Relaxed surfaces of Mg2Al7 (C2/m)

Miller indices refer to the conventional cell with roughly a = 9.2 Å, b = 4.1 Å, c = 8.7 Å, beta = 108.4°. A slab's termination, or an adsorbate's site, needn't be the most stable one. Unless it was free, the lattice is the bulk crystal's, which may come from another functional.

A (310) slab (35 Al and 10 Mg atoms), relaxed in r2SCAN:
45
Lattice="7.6331 0 0 -1.7031 8.5605 0 0 0 23.8288" pbc="T T F"
Mg 5.426 2.546 6.97
Mg -0.606 7.292 6.98
Al 3.302 0.59 7.219
Al 0.567 1.621 7.191
Al 0.023 4.414 7.232
Al 4.84 5.408 7.203
Al 2.103 6.305 7.245
Al 4.309 8.253 7.212
Al 2.729 3.576 7.254
Al 4.936 0.97 9.524
Al -0.565 2.875 9.539
Al -1.105 5.689 9.534
Al 1.03 7.597 9.546
Al -1.667 8.547 9.523
Mg 2.187 1.904 9.564
Al 4.404 3.793 9.563
Al 1.601 4.748 9.573
Mg 3.784 6.663 9.579
Al 1.671 0.317 11.915
Mg 6.577 1.257 11.886
Al 3.834 2.25 11.939
Al 1.114 3.158 11.949
Al 6.002 4.12 11.88
Al 3.282 5.028 11.89
Mg 0.539 6.021 11.942
Al 5.445 6.961 11.914
Al 2.706 7.919 11.914
Mg 3.332 0.615 14.25
Al 0.588 1.589 14.295
Al 5.515 2.53 14.256
Al 2.712 3.485 14.266
Al 0.048 4.403 14.289
Mg 4.929 5.373 14.265
Al 2.18 6.308 14.305
Al -0.553 7.291 14.306
Al 4.383 8.241 14.283
Al 5.013 0.973 16.584
Al 2.276 1.869 16.626
Al -0.54 2.864 16.597
Al 4.387 3.702 16.575
Al -1.084 5.657 16.638
Al 3.815 6.688 16.61
Al 1.104 7.586 16.617
Mg -1.615 8.547 16.849
Mg 1.69 4.732 16.859

A (11-3) slab (35 Al and 10 Mg atoms), relaxed in r2SCAN:
45
Lattice="5.0455 0 0 -2.4077 12.9717 0 0 0 23.8216" pbc="T T F"
Mg 1.774 2.793 7
Mg 1.8 8.57 6.967
Al -0.725 4.211 7.241
Al 1.874 5.673 7.222
Al -0.717 7.1 7.213
Al -0.708 10.062 7.21
Al 1.903 11.463 7.237
Al 4.283 1.29 7.264
Al -0.68 12.904 7.254
Al 0.128 2.777 9.549
Al 2.685 7.13 9.526
Al 0.207 8.559 9.527
Al 2.699 9.966 9.523
Al 2.636 1.389 9.564
Al 2.661 4.18 9.556
Mg 0.16 5.676 9.568
Mg 0.184 11.44 9.577
Al -2.333 12.901 9.573
Mg 0.96 1.355 11.939
Al 3.507 2.817 11.878
Al 1.042 4.247 11.945
Al 3.497 5.658 11.877
Al 1.032 7.089 11.944
Mg -1.465 8.55 11.882
Al 1.067 9.987 11.915
Al -1.457 11.439 11.911
Al 1.065 12.89 11.906
Al -0.581 9.976 14.248
Mg 1.948 11.438 14.244
Al 4.333 1.347 14.295
Al 1.854 2.776 14.295
Mg -0.666 4.23 14.253
Al 1.879 5.725 14.265
Al -0.634 7.129 14.272
Al 1.904 8.517 14.257
Al -0.568 12.912 14.298
Al 0.211 2.806 16.609
Al 2.665 4.233 16.599
Al 0.219 5.695 16.581
Al 0.257 8.616 16.557
Al 2.812 9.973 16.568
Al 0.229 11.415 16.584
Al -2.205 12.815 16.611
Mg 2.766 7.112 16.821
Mg 2.74 1.336 16.854

A (40-3) slab (42 Al and 12 Mg atoms), relaxed in r2SCAN:
54
Lattice="4.0501 0 0 2.0251 18.4646 0 0 0 24.7024" pbc="T T F"
Mg 2.021 2.102 6.939
Mg 4.05 16.36 6.939
Al 4.046 4.225 7.217
Al 2.019 6.18 7.211
Al 4.039 8.184 7.188
Al 2.028 10.211 7.172
Al 4.043 12.251 7.179
Al 2.021 14.192 7.242
Al 4.048 0.014 7.351
Al 2.02 16.373 9.144
Al 2.026 0.004 9.185
Al 4.043 2.127 9.198
Al 2.022 4.086 9.242
Al 2.021 12.266 9.243
Al 4.047 14.301 9.19
Mg 4.046 6.167 9.294
Al 2.02 8.201 9.288
Mg 4.047 10.219 9.259
Al 4.048 16.406 11.247
Mg 4.048 0.003 11.263
Al 2.023 2.081 11.272
Al 4.051 4.065 11.337
Al 4.049 12.278 11.33
Mg 2.023 14.351 11.26
Al 2.016 6.133 11.369
Al 4.056 8.206 11.368
Al 2.023 10.26 11.351
Al 4.044 14.337 13.334
Al 2.034 16.41 13.333
Al 2.024 0.013 13.365
Al 4.052 1.997 13.431
Mg 2.027 4.075 13.439
Mg 2.027 8.191 13.443
Al 4.051 10.264 13.372
Al 2.028 12.282 13.351
Al 4.052 6.137 13.456
Mg 4.053 12.324 15.443
Al 2.03 14.341 15.414
Mg 4.054 16.375 15.408
Al 2.032 1.951 15.505
Al 4.049 4.074 15.518
Al 4.054 8.241 15.512
Al 2.029 10.276 15.46
Al 2.028 18.457 15.461
Al 2.03 6.169 15.558
Al 2.027 4.064 17.351
Al 2.03 8.35 17.46
Al 4.057 10.291 17.523
Al 2.022 12.332 17.53
Al 4.061 14.358 17.514
Al 2.031 16.362 17.491
Al 4.054 18.318 17.485
Mg 4.054 1.976 17.763
Mg 4.051 6.183 17.763

A (20-1) slab (42 Al and 12 Mg atoms), relaxed in r2SCAN:
54
Lattice="8.1003 0 0 2.0251 8.4581 0 0 0 27.8633" pbc="T T F"
Al 8.096 0.085 7.49
Mg 8.206 6.38 7.544
Mg 3.941 6.39 7.55
Al 6.065 4.437 8.232
Al 2.029 4.343 8.303
Al 8.075 2.527 8.643
Al 4.068 2.509 8.671
Al 2.113 0.464 9.136
Al 5.981 0.452 9.134
Al 6.069 6.934 9.589
Al 2.024 6.891 9.733
Al 4.051 4.903 10.176
Al 8.091 4.943 10.17
Al 6.086 2.971 10.633
Al 2.014 2.946 10.665
Mg 8.093 0.963 11.123
Mg 4.053 0.972 11.186
Al 4.047 7.456 11.649
Al 8.104 7.456 11.664
Mg 6.072 5.485 12.146
Mg 2.027 5.459 12.189
Al 4.048 3.476 12.697
Al 8.098 3.472 12.676
Al 2.017 1.511 13.196
Al 6.09 1.556 13.187
Al 2.027 7.976 13.69
Al 6.072 7.964 13.69
Al 4.054 5.988 14.173
Al 8.098 5.976 14.173
Al 2.01 3.938 14.677
Al 6.084 3.983 14.667
Al 4.052 2.018 15.167
Al 8.103 2.022 15.188
Mg 2.028 0.009 15.717
Mg 6.073 0.035 15.675
Al 2.021 6.496 16.199
Al 6.079 6.496 16.214
Mg 4.048 4.522 16.677
Mg 8.108 4.532 16.74
Al 2.014 2.524 17.23
Al 6.086 2.549 17.198
Al 4.049 0.591 17.687
Al 8.11 0.551 17.693
Al 8.102 7.061 18.131
Al 4.057 7.018 18.274
Al 2.119 5.042 18.729
Al 5.987 5.031 18.727
Al 4.032 2.985 19.192
Al 8.125 2.967 19.221
Al 2.035 1.057 19.632
Al 6.071 1.152 19.56
Mg 1.92 7.572 20.32
Mg 6.184 7.563 20.313
Al 8.105 5.409 20.373

A (100) slab (21 Al and 6 Mg atoms), relaxed in r2SCAN:
27
Lattice="4.0501 0 0 0 8.7283 0 0 0 26.006" pbc="T T F"
Mg 0 8.672 7.037
Al 0 2.946 7.284
Al 0 5.716 7.251
Al 2.025 1.441 8.587
Al 2.025 4.302 8.642
Al 2.025 7.234 8.59
Al 0 2.872 10.065
Mg 0 5.792 10.106
Al 0 8.686 10.056
Mg 2.025 1.431 11.545
Al 2.025 4.328 11.538
Al 2.025 7.252 11.536
Al 0 0 13.003
Al 0 2.955 12.976
Al 0 5.773 13.03
Al 2.025 1.476 14.47
Al 2.025 4.4 14.468
Mg 2.025 7.297 14.461
Mg 0 2.936 15.9
Al 0 5.856 15.942
Al 0 0.042 15.95
Al 2.025 1.494 17.416
Al 2.025 4.427 17.364
Al 2.025 7.287 17.419
Al 0 5.783 18.722
Al 0 3.012 18.755
Mg 0 0.056 18.969
